Relaxed point defects in Ba2ZnS3 (Pnma)

Each is one defect in a periodic cell, named by the atoms that it adds and removes. Nearby atoms may have rearranged, and its site needn't be the most stable one. Unless it was free, the lattice is the bulk crystal's, which may come from another functional.

Ba in place of one S atom (Ba25S35Zn12, charge +2), loosely relaxed in r2SCAN:
72
Lattice="-8.8502 -4.2646 0 -8.8502 8.5291 0 0 -4.2646 -17.0809" pbc="T T T"
Ba -11.105 -5.311 -16.328
Ba -11.071 -1.074 -16.289
Ba -11.089 3.199 -16.332
S -7.736 -1.116 -15.856
S -7.734 3.199 -15.882
S -7.765 -5.303 -15.821
S -13.419 -3.215 -15.31
S -4.537 -3.217 -15.329
S -13.426 1.09 -15.338
Zn -5.69 -5.305 -14.753
Zn -14.518 -1.053 -14.802
Zn -5.66 -1.11 -14.762
Ba -8.123 1.051 -13.553
Ba -17.035 1.066 -13.488
Ba -8.217 -3.176 -13.44
S -10.53 -5.323 -13.165
S -10.466 3.166 -13.2
S -10.54 -1.027 -13.136
S -14.918 -1.049 -12.469
S -6.107 -5.301 -12.413
S -6.049 -1.101 -12.447
Ba -12.646 -3.185 -12.167
Ba -3.747 -3.237 -12.188
Ba -12.648 1.102 -12.234
Zn -9.988 3.153 -10.956
Zn -10.234 -5.34 -10.897
Zn -10.147 -0.999 -10.878
S -8.726 1.014 -10.475
S -9.144 -3.121 -10.29
S -9.011 5.292 -10.332
S -11.971 3.117 -9.765
S -3.326 -1.114 -9.688
S -12.205 -0.795 -9.587
Ba -7.145 -5.233 -9.443
Ba -6.699 3.185 -9.356
Ba -6.504 -1.184 -9.304
Ba -10.195 0.892 -7.957
Ba -11.156 -3.17 -7.728
Ba -10.956 5.317 -7.72
S -5.536 1.089 -7.357
Ba -13.24 1.9 -7.436
S -5.532 -3.606 -7.295
S -8.918 -5.247 -6.79
S -8.496 -1.192 -6.742
S -8.648 3.12 -6.744
Zn -7.37 5.333 -6.49
Zn -7.633 -3.366 -6.197
Zn -7.486 1.043 -6.141
Ba -5.163 -1.128 -4.911
S -11.832 1.089 -4.803
Ba -5.235 3.119 -4.771
S -2.902 1.05 -4.606
S -11.731 5.27 -4.598
Ba -14.143 3.31 -4.424
S -7.295 5.315 -3.987
S -7.356 -3.165 -3.862
S -7.27 0.993 -3.86
Ba -9.583 3.188 -3.659
Ba -9.655 -1.074 -3.646
Ba -0.78 -1.089 -3.635
Zn -3.246 1.036 -2.288
Zn -12.135 1.059 -2.323
Zn -12.064 5.346 -2.261
S -4.367 -1.083 -1.759
S -4.374 3.215 -1.758
S -13.194 3.186 -1.61
S -10.067 1.073 -1.305
S -10.042 -3.179 -1.226
S -10.008 5.31 -1.22
Ba -6.713 5.297 -0.756
Ba -6.717 -3.162 -0.718
Ba -6.668 1.035 -0.743

Ba in place of one S atom (Ba25S35Zn12, charge +4), loosely relaxed in r2SCAN:
72
Lattice="-8.8502 -4.2646 0 -8.8502 8.5291 0 0 -4.2646 -17.0809" pbc="T T T"
Ba -10.658 -1.306 -16.37
Ba -10.608 3.472 -16.365
Ba -10.954 -5.318 -16.318
S -7.359 -5.55 -15.907
S -16.191 -0.843 -15.921
Ba -13.615 1.092 -15.878
S -7.624 -1.116 -15.806
S -13.231 -3.351 -15.367
S -4.346 -3.067 -15.372
Zn -5.571 -1.086 -14.726
Zn -5.776 -4.582 -14.625
Zn -14.61 -1.801 -14.61
Ba -17.03 1.06 -13.355
Ba -8.281 -3.11 -13.279
Ba -8.28 0.968 -13.31
S -10.414 -5.331 -13.169
S -10.615 -1.018 -13.177
S -10.527 3.128 -13.228
S -5.927 -5.377 -12.552
S -6.028 -1.074 -12.451
S -14.788 -1.023 -12.542
Ba -12.545 -3.25 -12.079
Ba -3.669 -3.169 -12.103
Ba -12.506 1.069 -11.833
Zn -10.065 -5.344 -10.807
Zn -10.111 -1.095 -10.759
Zn -10.065 3.219 -10.822
S -8.978 -3.182 -10.269
S -9.008 1.064 -10.291
S -8.939 5.302 -10.31
S -3.264 -1.092 -9.752
S -12.167 -1.098 -9.698
S -12.117 3.236 -9.731
Ba -6.636 -5.324 -9.295
Ba -6.616 -1.037 -9.31
Ba -6.666 3.188 -9.242
Ba -11.137 -3.229 -7.737
Ba -11.105 1.082 -7.711
Ba -11.083 5.326 -7.72
S -5.569 -3.189 -7.381
S -14.444 1.085 -7.319
S -5.581 1.067 -7.312
S -8.808 -5.345 -6.875
S -8.807 -1.04 -6.91
S -8.769 3.205 -6.764
Zn -7.697 -3.19 -6.467
Zn -7.647 1.064 -6.265
Zn -7.659 5.353 -6.246
Ba -5.187 -1.091 -4.962
Ba -14.045 3.221 -4.954
Ba -5.209 3.219 -4.919
S -2.937 1.036 -4.58
S -11.768 1.133 -4.54
S -11.746 5.304 -4.505
S -7.386 -3.2 -4.18
S -7.253 1.028 -3.93
S -7.285 5.384 -3.9
Ba -9.601 -1.028 -3.842
Ba -0.785 -1.088 -3.742
Ba -9.542 3.206 -3.649
Zn -12.012 0.962 -2.27
Zn -3.223 1.217 -2.331
Zn -12.064 5.324 -2.206
S -4.349 3.211 -1.685
Ba -6.961 -3.182 -1.37
S -4.332 -1.223 -1.401
S -13.19 3.352 -1.4
S -9.988 -3.087 -1.347
S -9.906 0.967 -1.289
S -9.988 5.361 -1.056
Ba -6.606 1.053 -0.829
Ba -6.629 5.298 -0.807

Ba in place of one S atom (Ba25S35Zn12, charge -2), loosely relaxed in r2SCAN:
72
Lattice="-8.8502 -4.2646 0 -8.8502 8.5291 0 0 -4.2646 -17.0809" pbc="T T T"
Ba -11.11 -1.085 -16.359
Ba -11.082 -5.315 -16.323
Ba -11.076 3.201 -16.278
S -7.713 -1.116 -15.886
S -7.736 -5.339 -15.829
S -7.765 3.223 -15.844
S -13.435 -3.193 -15.349
S -4.503 -3.24 -15.331
S -13.4 1.057 -15.334
Zn -5.642 -5.347 -14.753
Zn -14.524 -1.051 -14.793
Zn -5.618 -1.112 -14.815
Ba -8.141 -3.212 -13.464
Ba -8.153 1.021 -13.528
Ba -17.074 1.086 -13.398
S -10.52 -1.123 -13.279
S -10.547 -5.278 -13.202
S -10.493 3.162 -13.03
S -6.032 -5.333 -12.452
S -14.943 -1.059 -12.475
S -5.973 -1.134 -12.522
Ba -12.649 -3.197 -12.195
Ba -12.605 1.033 -12.165
Ba -3.697 -3.228 -12.101
Zn -9.915 -1.208 -11.011
Zn -10.079 -5.167 -10.877
S -8.516 0.539 -10.561
Zn -10.068 3.2 -10.607
S -8.896 -3.197 -10.332
S -9.066 5.64 -10.348
S -11.972 -1.11 -9.879
S -3.283 -1.021 -9.723
S -12.487 2.893 -9.508
Ba -7.18 3.256 -9.457
Ba -6.834 -5.28 -9.251
Ba -6.385 -1.094 -9.227
Ba -10.169 1.103 -8.233
Ba -11.02 5.223 -7.794
Ba -10.991 -3.161 -7.734
Ba -13.236 0.442 -7.685
S -5.526 1.415 -7.328
S -5.528 -3.284 -7.215
S -8.816 -5.216 -6.711
S -8.518 -1.051 -6.734
S -8.706 3.231 -6.625
Zn -7.313 5.355 -6.4
Zn -7.652 -3.225 -6.19
Zn -7.552 1.159 -6.159
Ba -5.168 -1.064 -4.896
S -11.839 1.057 -4.776
Ba -14.095 3.247 -4.751
S -2.897 1.068 -4.586
Ba -5.261 3.149 -4.594
S -11.732 5.342 -4.601
S -7.293 -3.146 -3.845
S -7.303 1.023 -3.837
S -7.316 5.353 -3.836
Ba -9.641 -1.065 -3.693
Ba -0.745 -1.066 -3.635
Ba -9.633 3.219 -3.643
Zn -3.263 1.042 -2.257
Zn -12.197 1.087 -2.344
Zn -12.14 5.355 -2.274
S -4.36 -1.062 -1.735
S -13.226 3.243 -1.731
S -4.35 3.187 -1.672
S -10.09 1.055 -1.313
S -10.028 -3.187 -1.21
S -10.052 5.338 -1.202
Ba -6.694 5.335 -0.761
Ba -6.683 -3.191 -0.748
Ba -6.647 1.024 -0.745

Ba in place of one S atom (Ba25S35Zn12, charge +3, atomic moments summing to 0.5 μB), loosely relaxed in r2SCAN:
72
Lattice="-8.8502 -4.2646 0 -8.8502 8.5291 0 0 -4.2646 -17.0809" pbc="T T T"
Ba -10.947 -5.318 -16.352
Ba -10.786 -1.249 -16.39
Ba -10.753 3.406 -16.392
S -7.461 -5.49 -15.895
S -16.294 -0.887 -15.901
S -7.693 -1.104 -15.821
S -13.247 -3.434 -15.387
S -4.365 -2.986 -15.392
Ba -13.692 1.104 -15.244
Zn -5.71 -4.61 -14.747
Zn -14.512 -1.742 -14.745
Zn -5.623 -1.085 -14.742
Ba -17.108 1.048 -13.38
Ba -8.269 1.023 -13.385
Ba -8.264 -3.141 -13.348
S -10.451 -5.328 -13.169
S -10.598 -1.01 -13.179
S -10.581 3.116 -13.222
S -5.906 -5.453 -12.634
S -14.762 -0.952 -12.618
S -6.078 -1.07 -12.444
Ba -12.57 -3.236 -12.131
Ba -3.71 -3.173 -12.143
Ba -12.453 1.061 -11.724
Zn -10.076 -5.336 -10.826
Zn -10.085 -1.122 -10.799
Zn -10.07 3.245 -10.821
S -8.955 -3.198 -10.293
S -9.019 1.075 -10.312
S -8.937 5.31 -10.31
S -3.27 -1.087 -9.759
S -12.125 -1.133 -9.67
S -12.109 3.265 -9.688
Ba -6.641 -5.31 -9.293
Ba -6.634 -1.049 -9.301
Ba -6.664 3.181 -9.264
Ba -11.096 -3.249 -7.725
Ba -11.067 1.071 -7.689
Ba -11.068 5.35 -7.705
S -5.565 -3.19 -7.36
S -14.424 1.077 -7.351
S -5.577 1.065 -7.321
S -8.769 -5.342 -6.854
S -8.79 -1.053 -6.869
S -8.758 3.203 -6.794
Zn -7.666 -3.188 -6.386
Zn -7.635 1.064 -6.253
Zn -7.63 5.336 -6.261
Ba -5.161 -1.076 -4.931
Ba -14.01 3.209 -4.938
Ba -5.162 3.205 -4.91
S -2.884 1.025 -4.595
S -11.732 1.125 -4.577
S -11.724 5.318 -4.533
S -7.337 -3.198 -4.086
S -7.257 1.046 -3.928
S -7.259 5.358 -3.922
Ba -9.615 -1.032 -3.786
Ba -0.758 -1.102 -3.72
Ba -9.552 3.215 -3.665
Zn -12.051 1.054 -2.282
Zn -3.239 1.101 -2.318
Zn -12.06 5.328 -2.218
S -4.321 3.205 -1.718
S -4.322 -1.137 -1.519
S -13.188 3.277 -1.523
S -9.958 -3.122 -1.337
S -9.924 1.008 -1.296
Ba -6.855 -3.192 -1.218
S -9.994 5.353 -1.098
Ba -6.617 1.072 -0.824
Ba -6.641 5.298 -0.796

Ba in place of one S atom (Ba25S35Zn12, charge +1, atomic moments summing to 0.4 μB), loosely relaxed in r2SCAN:
72
Lattice="-8.8502 -4.2646 0 -8.8502 8.5291 0 0 -4.2646 -17.0809" pbc="T T T"
Ba -11.107 -5.316 -16.327
Ba -11.096 -1.08 -16.301
Ba -11.098 3.199 -16.331
S -7.743 -1.118 -15.853
S -7.735 3.202 -15.878
S -7.765 -5.316 -15.831
S -13.416 -3.218 -15.309
S -4.541 -3.213 -15.332
S -13.425 1.084 -15.331
Zn -5.695 -5.305 -14.752
Zn -14.519 -1.058 -14.799
Zn -5.665 -1.109 -14.762
Ba -8.136 1.049 -13.551
Ba -17.032 1.068 -13.477
Ba -8.219 -3.182 -13.435
S -10.529 -5.324 -13.172
S -10.477 3.165 -13.219
S -10.546 -1.027 -13.146
S -14.914 -1.066 -12.479
S -6.051 -1.094 -12.45
S -6.107 -5.288 -12.427
Ba -12.63 -3.188 -12.16
Ba -3.743 -3.227 -12.183
Ba -12.67 1.105 -12.193
Zn -9.98 3.162 -10.973
Zn -10.204 -5.335 -10.884
Zn -10.122 -1.003 -10.88
S -8.744 1.031 -10.481
S -9.13 -3.144 -10.308
S -9.041 5.306 -10.345
S -11.966 3.172 -9.798
S -3.326 -1.1 -9.696
S -12.144 -0.815 -9.593
Ba -7.098 -5.273 -9.383
Ba -6.695 3.203 -9.363
Ba -6.503 -1.176 -9.293
Ba -10.197 0.971 -7.93
Ba -11.148 -3.16 -7.727
Ba -13.286 1.702 -7.658
Ba -10.991 5.302 -7.704
S -5.53 -3.547 -7.308
S -5.516 1.097 -7.34
S -8.952 -5.222 -6.762
S -8.511 -1.166 -6.741
S -8.586 3.142 -6.7
Zn -7.357 5.42 -6.396
Zn -7.632 -3.352 -6.206
Zn -7.481 1.048 -6.138
Ba -5.159 -1.129 -4.91
S -11.816 1.037 -4.79
Ba -5.265 3.145 -4.751
S -2.912 1.06 -4.594
Ba -14.1 3.248 -4.581
S -11.725 5.29 -4.58
S -7.319 -3.188 -3.87
S -7.322 5.324 -3.872
S -7.27 0.984 -3.847
Ba -9.643 -1.086 -3.654
Ba -9.595 3.187 -3.656
Ba -0.772 -1.082 -3.621
Zn -12.136 1.048 -2.338
Zn -3.252 1.04 -2.283
Zn -12.088 5.336 -2.26
S -4.377 -1.08 -1.747
S -13.211 3.176 -1.661
S -4.381 3.204 -1.735
S -10.071 1.064 -1.298
S -10.042 -3.18 -1.221
S -10.036 5.308 -1.199
Ba -6.711 5.303 -0.751
Ba -6.703 -3.181 -0.736
Ba -6.673 1.036 -0.742

Ba in place of one S atom (Ba25S35Zn12, charge -1, atomic moments summing to 0.4 μB), relaxed in r2SCAN:
72
Lattice="-8.8502 -4.2646 0 -8.8502 8.5291 0 0 -4.2646 -17.0809" pbc="T T T"
Ba -11.086 -5.305 -16.3
Ba -11.111 -1.084 -16.332
Ba -11.079 3.205 -16.262
S -7.714 -1.119 -15.885
S -7.769 3.228 -15.857
S -7.738 -5.342 -15.836
S -13.429 -3.186 -15.361
S -4.5 -3.234 -15.351
S -13.395 1.06 -15.349
Zn -5.654 -5.346 -14.757
Zn -5.627 -1.111 -14.806
Zn -14.543 -1.042 -14.789
Ba -8.147 -3.21 -13.452
Ba -8.155 1.024 -13.528
Ba -17.07 1.087 -13.393
S -10.518 -1.119 -13.276
S -10.539 -5.28 -13.201
S -10.494 3.17 -13.068
S -6.031 -5.323 -12.466
S -14.941 -1.06 -12.485
S -5.969 -1.132 -12.527
Ba -12.642 -3.194 -12.205
Ba -12.608 1.05 -12.166
Ba -3.69 -3.223 -12.114
Zn -9.919 -1.222 -11.011
Zn -10.082 -5.176 -10.871
Zn -10.035 3.224 -10.654
S -8.486 0.504 -10.58
S -8.901 -3.213 -10.321
S -9.096 5.608 -10.343
S -11.972 -1.079 -9.865
S -3.289 -1.02 -9.722
S -12.442 2.932 -9.517
Ba -7.148 3.216 -9.467
Ba -6.827 -5.323 -9.281
Ba -6.374 -1.124 -9.235
Ba -10.137 1.114 -8.295
Ba -11.025 5.222 -7.799
Ba -11.011 -3.165 -7.747
Ba -13.266 0.546 -7.738
S -5.521 1.376 -7.329
S -5.531 -3.31 -7.215
S -8.833 -5.203 -6.716
S -8.528 -1.042 -6.725
S -8.701 3.185 -6.618
Zn -7.3 5.363 -6.384
Zn -7.636 -3.23 -6.196
Zn -7.533 1.136 -6.149
Ba -5.174 -1.07 -4.911
S -11.855 1.063 -4.735
Ba -14.106 3.25 -4.745
S -2.908 1.078 -4.581
Ba -5.288 3.169 -4.627
S -11.725 5.34 -4.585
S -7.305 -3.14 -3.84
S -7.294 1.016 -3.823
S -7.327 5.355 -3.81
Ba -9.653 -1.053 -3.674
Ba -0.748 -1.059 -3.629
Ba -9.631 3.215 -3.635
Zn -3.244 1.041 -2.266
Zn -12.157 1.08 -2.348
Zn -12.097 5.356 -2.269
S -4.376 -1.066 -1.725
S -13.232 3.212 -1.706
S -4.375 3.197 -1.664
S -10.086 1.061 -1.289
S -10.039 -3.18 -1.198
S -10.051 5.341 -1.178
Ba -6.696 -3.193 -0.738
Ba -6.663 1.022 -0.728
Ba -6.717 5.335 -0.734

Zn in place of one S atom (Ba24S35Zn13, charge +2), loosely relaxed in r2SCAN:
72
Lattice="-8.8502 -4.2646 0 -8.8502 8.5291 0 0 -4.2646 -17.0809" pbc="T T T"
Ba -10.972 3.287 -16.35
Ba -11.015 -5.336 -16.338
Ba -10.956 -1.125 -16.346
S -7.542 -5.446 -15.87
S -7.553 3.301 -15.875
S -7.707 -1.081 -15.835
S -13.307 -3.298 -15.353
S -4.451 -3.104 -15.347
Zn -13.88 1.073 -15.22
Zn -5.649 -1.067 -14.752
Zn -5.698 -4.885 -14.695
Zn -14.542 -1.507 -14.706
Ba -8.227 -3.163 -13.379
Ba -8.233 1.025 -13.383
Ba -17.05 1.066 -13.404
S -10.446 -5.33 -13.173
S -10.534 -1.051 -13.155
S -10.502 3.178 -13.196
S -5.983 -5.364 -12.502
S -6.047 -1.065 -12.457
S -14.838 -1.032 -12.512
Ba -12.555 -3.231 -12.123
Ba -3.701 -3.174 -12.134
Ba -12.516 1.066 -11.994
Zn -10.069 -5.334 -10.835
Zn -10.069 -1.086 -10.806
Zn -10.065 3.22 -10.843
S -8.95 -3.197 -10.29
S -8.971 1.072 -10.3
S -8.939 5.321 -10.308
S -3.274 -1.084 -9.761
S -12.135 -1.089 -9.737
S -12.121 3.219 -9.75
Ba -6.637 -5.319 -9.289
Ba -6.635 -1.049 -9.296
Ba -6.647 3.189 -9.271
Ba -11.091 -3.216 -7.752
Ba -11.076 1.062 -7.742
Ba -11.071 5.332 -7.747
S -5.57 -3.186 -7.336
S -14.426 1.074 -7.319
S -5.576 1.069 -7.306
S -8.768 -5.334 -6.824
S -8.779 -1.054 -6.832
S -8.761 3.202 -6.789
Zn -7.659 -3.188 -6.324
Zn -7.639 1.065 -6.237
Zn -7.636 5.334 -6.237
Ba -5.143 -1.072 -4.921
Ba -13.998 3.209 -4.918
Ba -5.146 3.201 -4.904
S -11.704 1.085 -4.591
S -2.859 1.053 -4.611
S -11.7 5.32 -4.583
S -7.297 -3.197 -4.019
S -7.254 1.052 -3.921
S -7.257 5.343 -3.916
Ba -9.592 -1.06 -3.706
Ba -0.739 -1.072 -3.695
Ba -9.556 3.203 -3.663
Zn -12.06 1.063 -2.29
Zn -3.225 1.073 -2.321
Zn -12.052 5.327 -2.275
S -4.328 -1.088 -1.674
S -13.181 3.223 -1.67
S -4.326 3.195 -1.723
S -9.984 -3.183 -1.248
S -9.966 1.053 -1.235
S -9.981 5.35 -1.182
Ba -6.731 -3.2 -1.03
Ba -6.627 1.073 -0.809
Ba -6.63 5.297 -0.807

Zn in place of one S atom (Ba24S35Zn13, charge -2), loosely relaxed in r2SCAN:
72
Lattice="-8.8502 -4.2646 0 -8.8502 8.5291 0 0 -4.2646 -17.0809" pbc="T T T"
Ba -11.051 -5.327 -16.323
Ba -10.965 -1.227 -16.271
Ba -10.992 3.348 -16.298
S -7.728 -5.293 -15.841
S -7.68 -1.086 -15.814
S -7.634 3.219 -15.831
Zn -13.283 1.047 -15.645
S -13.325 -3.32 -15.307
S -4.484 -3.102 -15.322
Zn -5.45 -5.392 -14.874
Zn -5.574 -1.081 -14.764
Zn -14.225 -1.032 -14.792
Ba -16.88 1.061 -13.468
Ba -8.084 1.083 -13.471
Ba -8.092 -3.209 -13.434
S -10.413 -5.343 -13.169
S -10.422 3.184 -13.169
S -10.415 -1.046 -13.138
S -6.035 -5.276 -12.431
S -14.881 -1.127 -12.396
S -6.014 -1.065 -12.426
Ba -12.619 1.057 -12.255
Ba -12.545 -3.201 -12.188
Ba -3.704 -3.208 -12.206
Zn -10.059 -5.347 -10.865
Zn -10.061 3.179 -10.862
Zn -10.062 -1.048 -10.833
S -8.96 -3.198 -10.282
S -8.933 1.068 -10.284
S -8.926 5.318 -10.318
S -12.133 -1.054 -9.769
S -3.282 -1.07 -9.792
S -12.14 3.163 -9.809
Ba -6.649 -5.323 -9.319
Ba -6.644 -1.059 -9.318
Ba -6.64 3.208 -9.295
Ba -11.099 -3.209 -7.783
Ba -11.085 1.078 -7.776
Ba -11.069 5.305 -7.827
S -5.618 -3.189 -7.347
S -14.456 1.098 -7.311
S -5.59 1.052 -7.317
S -8.807 -5.325 -6.826
S -8.79 -1.062 -6.83
S -8.766 3.193 -6.807
Zn -7.678 -3.22 -6.28
Zn -7.664 1.066 -6.237
Zn -7.677 5.364 -6.224
Ba -5.132 -1.106 -4.876
Ba -13.979 3.236 -4.862
Ba -5.21 3.216 -4.914
S -11.688 5.327 -4.819
S -11.715 1.038 -4.669
S -2.869 1.103 -4.663
S -7.332 -3.224 -3.965
S -7.303 1.073 -3.936
S -7.312 5.352 -3.924
Ba -9.602 -1.05 -3.693
Ba -0.888 -1.151 -3.625
Ba -9.713 3.273 -3.622
Zn -12.122 1.037 -2.32
Zn -3.299 1.122 -2.328
S -4.365 -0.915 -1.775
S -13.219 3.06 -1.76
S -4.377 3.214 -1.783
S -10.015 -3.142 -1.302
S -10.002 1.019 -1.295
S -9.949 5.33 -1.172
Zn -12.31 5.296 -0.953
Ba -6.802 -3.172 -0.833
Ba -6.649 1.079 -0.766
Ba -6.665 5.337 -0.74

Zn in place of one S atom (Ba24S35Zn13, charge +1, atomic moments summing to 0.5 μB), loosely relaxed in r2SCAN:
72
Lattice="-8.8502 -4.2646 0 -8.8502 8.5291 0 0 -4.2646 -17.0809" pbc="T T T"
Ba -11.035 -5.317 -16.321
Ba -10.983 -1.146 -16.332
Ba -10.991 3.288 -16.331
S -7.635 -5.364 -15.855
S -7.639 3.226 -15.863
S -7.709 -1.081 -15.843
S -13.338 -3.296 -15.35
S -4.478 -3.106 -15.346
Zn -13.581 1.068 -15.236
Zn -5.58 -5.107 -14.788
Zn -14.428 -1.291 -14.795
Zn -5.641 -1.071 -14.753
Ba -8.156 -3.191 -13.41
Ba -16.993 1.061 -13.422
Ba -8.158 1.058 -13.417
S -10.442 -5.332 -13.166
S -10.488 -1.044 -13.153
S -10.482 3.179 -13.174
S -5.992 -5.342 -12.492
S -14.839 -1.054 -12.5
S -6.037 -1.062 -12.445
Ba -12.563 -3.216 -12.153
Ba -3.715 -3.184 -12.152
Ba -12.534 1.065 -12.007
Zn -10.067 -5.336 -10.845
Zn -10.062 -1.083 -10.824
Zn -10.063 3.218 -10.841
S -8.948 -3.199 -10.289
S -8.961 1.073 -10.294
S -8.937 5.324 -10.295
S -3.275 -1.077 -9.766
S -12.128 -1.086 -9.738
S -12.123 3.21 -9.744
Ba -6.64 -5.316 -9.305
Ba -6.634 -1.056 -9.309
Ba -6.643 3.195 -9.3
Ba -11.086 -3.216 -7.769
Ba -11.074 1.064 -7.755
Ba -11.078 5.332 -7.759
S -5.581 -3.187 -7.319
S -14.436 1.074 -7.312
S -5.584 1.071 -7.306
S -8.777 -5.334 -6.803
S -8.778 -1.059 -6.813
S -8.765 3.203 -6.782
Zn -7.663 -3.196 -6.29
Zn -7.643 1.067 -6.228
Zn -7.643 5.334 -6.227
Ba -5.158 -1.071 -4.906
Ba -14.009 3.207 -4.905
Ba -5.159 3.202 -4.903
S -11.713 1.083 -4.605
S -2.861 1.055 -4.623
S -11.709 5.322 -4.589
S -7.3 -3.199 -3.976
S -7.266 1.06 -3.914
S -7.27 5.339 -3.908
Ba -9.599 -1.051 -3.688
Ba -0.749 -1.082 -3.667
Ba -9.574 3.205 -3.638
Zn -12.083 1.063 -2.296
Zn -3.248 1.071 -2.325
Zn -12.089 5.319 -2.273
S -4.348 -1.085 -1.698
S -13.211 3.214 -1.691
S -4.344 3.194 -1.746
S -10.006 -3.175 -1.262
S -9.993 1.053 -1.249
S -10.025 5.346 -1.178
Ba -6.767 -3.2 -0.92
Ba -6.643 1.069 -0.785
Ba -6.648 5.308 -0.779

Zn in place of one S atom (Ba24S35Zn13, charge -1, atomic moments summing to 0.5 μB), relaxed in r2SCAN:
72
Lattice="-8.8502 -4.2646 0 -8.8502 8.5291 0 0 -4.2646 -17.0809" pbc="T T T"
Ba -11.057 -5.329 -16.33
Ba -10.922 -1.225 -16.296
Ba -10.957 3.346 -16.308
S -7.596 3.251 -15.851
S -7.664 -5.339 -15.848
S -7.679 -1.083 -15.823
Zn -13.308 1.083 -15.699
S -13.337 -3.271 -15.31
S -4.491 -3.132 -15.311
Zn -5.527 -5.325 -14.769
Zn -14.348 -1.108 -14.756
Zn -5.596 -1.076 -14.752
Ba -16.919 1.075 -13.456
Ba -8.108 1.07 -13.456
Ba -8.108 -3.202 -13.436
S -10.417 -5.337 -13.182
S -10.451 -1.036 -13.159
S -10.43 3.187 -13.191
S -6.028 -5.29 -12.422
S -14.86 -1.089 -12.434
S -6.017 -1.057 -12.431
Ba -12.538 -3.206 -12.173
Ba -3.696 -3.195 -12.186
Ba -12.588 1.079 -12.171
Zn -10.051 -5.339 -10.867
Zn -10.049 3.186 -10.871
Zn -10.067 -1.049 -10.838
S -8.961 -3.189 -10.298
S -8.931 1.07 -10.297
S -8.926 5.316 -10.327
S -12.134 -1.055 -9.767
S -3.268 -1.07 -9.793
S -12.121 3.177 -9.804
Ba -6.647 -5.321 -9.302
Ba -6.637 -1.056 -9.311
Ba -6.631 3.204 -9.286
Ba -11.106 -3.209 -7.773
Ba -11.084 1.077 -7.768
Ba -11.07 5.313 -7.808
S -5.622 -3.188 -7.349
S -14.45 1.088 -7.316
S -5.585 1.057 -7.321
S -8.8 -5.325 -6.833
S -8.793 -1.061 -6.841
S -8.756 3.19 -6.809
Zn -7.681 -3.215 -6.279
Zn -7.654 1.059 -6.236
Zn -7.67 5.361 -6.227
Ba -5.13 -1.112 -4.883
Ba -13.977 3.233 -4.875
Ba -5.207 3.21 -4.912
S -11.678 5.318 -4.82
S -11.711 1.037 -4.656
S -2.881 1.094 -4.65
S -7.334 -3.228 -3.973
S -7.299 1.07 -3.93
S -7.311 5.346 -3.921
Ba -9.601 -1.062 -3.705
Ba -0.884 -1.147 -3.645
Ba -9.702 3.268 -3.634
Zn -12.112 1.034 -2.324
Zn -3.296 1.101 -2.329
S -4.368 3.202 -1.76
S -4.372 -0.944 -1.728
S -13.214 3.062 -1.734
S -10.022 -3.151 -1.282
S -9.996 1.015 -1.28
S -9.939 5.332 -1.164
Zn -12.296 5.296 -0.991
Ba -6.821 -3.176 -0.931
Ba -6.653 1.074 -0.777
Ba -6.658 5.315 -0.77

Zn in place of one S atom (Ba24S35Zn13, charge -3, atomic moments summing to 0.4 μB), relaxed in r2SCAN:
72
Lattice="-8.8502 -4.2646 0 -8.8502 8.5291 0 0 -4.2646 -17.0809" pbc="T T T"
Ba -11.052 -5.318 -16.332
Ba -10.974 3.335 -16.259
Ba -10.965 -1.209 -16.23
S -7.77 -5.275 -15.845
S -7.684 -1.094 -15.815
S -7.72 3.168 -15.829
Zn -13.168 1.059 -15.636
S -13.333 -3.317 -15.32
S -4.483 -3.092 -15.329
Zn -5.458 -5.437 -14.9
Zn -14.28 -0.967 -14.866
Zn -5.573 -1.075 -14.778
Ba -16.878 1.071 -13.476
Ba -8.107 1.083 -13.473
Ba -8.077 -3.223 -13.444
S -10.412 -5.338 -13.158
S -10.385 -1.097 -13.103
S -10.38 3.242 -13.117
S -6.029 -5.287 -12.422
S -14.889 -1.116 -12.407
S -6.022 -1.063 -12.427
Ba -12.588 1.062 -12.37
Ba -12.563 -3.198 -12.206
Ba -3.706 -3.205 -12.219
Zn -10.039 -5.343 -10.857
Zn -10.062 -1.057 -10.813
Zn -10.054 3.183 -10.832
S -8.94 -3.211 -10.253
S -8.927 1.062 -10.254
S -8.911 5.338 -10.281
S -12.133 -1.065 -9.761
S -3.274 -1.068 -9.79
S -12.134 3.172 -9.796
Ba -6.623 -5.327 -9.325
Ba -6.634 -1.06 -9.32
Ba -6.62 3.216 -9.319
Ba -11.101 -3.213 -7.779
Ba -11.099 1.074 -7.784
Ba -11.076 5.314 -7.82
S -5.625 -3.189 -7.345
S -14.453 1.091 -7.313
S -5.594 1.061 -7.331
S -8.802 -5.324 -6.823
S -8.793 -1.064 -6.838
S -8.766 3.195 -6.822
Zn -7.677 -3.223 -6.258
Zn -7.67 1.065 -6.255
Zn -7.679 5.365 -6.232
Ba -5.128 -1.098 -4.864
Ba -5.207 3.211 -4.915
Ba -13.977 3.233 -4.849
S -11.679 5.33 -4.846
S -11.709 1.026 -4.683
S -2.866 1.114 -4.684
S -7.312 1.085 -3.952
S -7.322 -3.224 -3.945
S -7.323 5.341 -3.935
Ba -9.594 -1.061 -3.684
Ba -0.897 -1.136 -3.607
Ba -9.731 3.269 -3.617
Zn -12.14 1.025 -2.324
Zn -3.299 1.129 -2.332
S -4.371 -0.88 -1.776
S -13.233 3.02 -1.76
S -4.394 3.207 -1.795
S -10.026 -3.131 -1.309
S -10.015 1.022 -1.316
S -9.95 5.317 -1.213
Zn -12.322 5.307 -0.933
Ba -6.66 1.069 -0.76
Ba -6.779 -3.194 -0.748
Ba -6.685 5.319 -0.735
